Relaxed surfaces of TeCs2 (I-42d)

Miller indices refer to the conventional cell with roughly a = 11.1 Å, c = 11.1 Å. A slab's termination, or an adsorbate's site, needn't be the most stable one. Unless it was free, the lattice is the bulk crystal's, which may come from another functional.

A (112) slab (24 Cs and 12 Te atoms), relaxed in r2SCAN+rVV10 with the first 12 atoms held:
36
Lattice="9.8201 0 0 0 15.8633 0 0 0 29.8582" pbc="T T F"
Cs 1.263 1.928 12.867
Cs 6.173 9.97 12.867
Cs 6.626 0.58 14.719
Cs 1.716 11.318 14.719
Te 7.917 12.676 14.9
Te 3.007 15.085 14.9
Te 9.174 3.188 15.818
Te 4.264 8.71 15.818
Cs 1.822 5.893 16.859
Cs 6.732 6.004 16.859
Cs 4.83 12.477 16.992
Cs 9.74 15.283 16.992
Cs 8.501 3.738 8.617
Cs 3.591 8.16 8.617
Cs 4.697 3.385 10.076
Cs 9.607 8.512 10.076
Te 1.505 5.155 10.279
Te 6.415 6.743 10.279
Te 7.588 1.056 11.133
Te 2.678 10.842 11.133
Cs 0.246 13.9 12.016
Cs 5.157 13.861 12.016
Cs 8.305 4.616 12.564
Cs 3.395 7.281 12.564
Cs 2.69 2.021 17.651
Cs 7.6 9.877 17.651
Cs 7.969 3.268 19.429
Cs 3.059 8.63 19.429
Te 4.499 4.876 19.566
Te 9.41 7.022 19.566
Te 0.668 0.452 20.569
Te 5.578 11.445 20.569
Cs 8.845 13.027 21.287
Cs 3.935 14.734 21.287
Cs 1.507 4.197 21.458
Cs 6.417 7.701 21.458

A (001) slab (16 Cs and 8 Te atoms), relaxed in r2SCAN+rVV10 with the first 12 atoms held:
24
Lattice="11.2171 0 0 0 11.2171 0 0 0 26.2935" pbc="T T F"
Cs 6.562 3.836 11.085
Cs 4.656 7.382 11.085
Te 2.804 3.905 11.699
Te 8.413 7.312 11.699
Cs 10.264 3.836 12.313
Cs 0.953 7.382 12.313
Cs 3.836 0.953 13.98
Cs 7.382 10.264 13.98
Te 7.312 2.804 14.594
Te 3.905 8.413 14.594
Cs 3.836 4.656 15.208
Cs 7.382 6.562 15.208
Cs 1.821 4.864 8.267
Cs 9.396 6.353 8.267
Te 9.788 2.747 8.876
Te 1.429 8.47 8.876
Cs 1.869 0.919 9.359
Cs 9.348 10.298 9.359
Cs 10.298 1.869 16.935
Cs 0.919 9.348 16.935
Te 2.747 1.429 17.417
Te 8.47 9.788 17.417
Cs 6.353 1.821 18.027
Cs 4.864 9.396 18.027

A (211) slab (24 Cs and 12 Te atoms), relaxed in r2SCAN+rVV10 with the first 16 atoms held:
36
Lattice="9.8201 0 0 0.4212 16.1165 0 0 0 30.0688" pbc="T T F"
Cs 1.73 9.777 12.673
Cs 7.683 6.601 12.793
Cs 3.072 14.602 12.825
Cs 6.186 12.053 12.934
Te 9.806 12.879 14.027
Te 5.135 8.841 14.522
Te 6.631 3.584 14.726
Cs 3.226 5.652 14.878
Cs 7.983 15.983 15.268
Te 4.896 14.065 16.125
Cs 2.667 11.079 16.365
Cs 7.577 11.134 16.461
Cs 4.722 1.635 17.276
Cs 6.065 6.46 17.428
Cs 1.276 14.575 17.396
Cs 9.179 3.911 17.537
Cs 4.448 14.728 8.178
Cs 2.884 4.078 8.419
Cs 9.16 6.988 8.535
Te 6.328 5.058 9.428
Te 1.83 0.83 9.958
Te 3.629 11.831 10.13
Cs 0.378 13.671 10.25
Cs 4.507 8.129 10.581
Cs 8.911 3.015 11.406
Te 1.439 6.086 11.412
Cs 4.204 3.167 11.897
Te 2.97 4.597 18.632
Te 8.07 0.891 19.17
Te 9.942 11.383 19.303
Cs 6.935 13.805 19.453
Cs 1.511 7.846 19.652
Te 8.197 6.141 20.588
Cs 5.778 3.459 20.885
Cs 0.559 3.154 21.14
Cs 7.887 9.535 21.653
